Relaxed crystal structures

ZnMn2Te4 (I-4), relaxed in r2SCAN:
{"group": "I-4", "cell": {"a": 5.994, "c": 12.049}, "sites": [["Zn", "2a", 0, 0, 0], ["Mn", "2b", 0, 0, 0.5], ["Mn", "2c", 0, 0.5, 0.25], ["Te", "8g", 0.2651, 0.2329, 0.1312]]}

CdMn2Te4 (Imma), relaxed in r2SCAN:
{"group": "Imma", "cell": {"a": 8.345, "b": 8.29, "c": 11.968}, "sites": [["Mn", "4e", 0, 0.25, 0.1297], ["Mn", "4b", 0, 0, 0.5], ["Cd", "4d", 0.25, 0.25, 0.75], ["Te", "8h", 0, 0.5028, 0.2671], ["Te", "8i", 0.2676, 0.25, 0.0022]]}

Mn2ZnPo4 (Fd-3m), relaxed in r2SCAN:
{"group": "Fd-3m", "origin": 2, "cell": {"a": 11.929}, "sites": [["Zn", "8a", 0.125, 0.125, 0.125], ["Mn", "16d", 0.5, 0.5, 0.5], ["Po", "32e", 0.2575, 0.2575, 0.2575]]}

ZnTc2S4 (I-4m2), relaxed in r2SCAN:
{"group": "I-4m2", "cell": {"a": 6.971, "c": 10.162}, "sites": [["Zn", "2a", 0, 0, 0], ["Zn", "2c", 0, 0.5, 0.25], ["Tc", "8i", 0.2221, 0, 0.3835], ["S", "8i", 0.248, 0, 0.6141], ["S", "8i", 0.2709, 0, 0.1391]]}

CdTc2O4 (Fd-3m), relaxed in r2SCAN:
{"group": "Fd-3m", "origin": 2, "cell": {"a": 8.886}, "sites": [["Cd", "8a", 0.125, 0.125, 0.125], ["Tc", "16d", 0.5, 0.5, 0.5], ["O", "32e", 0.2656, 0.2656, 0.2656]]}

Mn2HgPo4 (Fd-3m), relaxed in r2SCAN:
{"group": "Fd-3m", "origin": 2, "cell": {"a": 12.213}, "sites": [["Hg", "8a", 0.125, 0.125, 0.125], ["Mn", "16d", 0.5, 0.5, 0.5], ["Po", "32e", 0.2631, 0.2631, 0.2631]]}

ZnMn2Se4 (I-4), relaxed in r2SCAN:
{"group": "I-4", "cell": {"a": 5.555, "c": 11.12}, "sites": [["Zn", "2a", 0, 0, 0], ["Mn", "2b", 0, 0, 0.5], ["Mn", "2c", 0, 0.5, 0.25], ["Se", "8g", 0.2614, 0.2399, 0.1308]]}
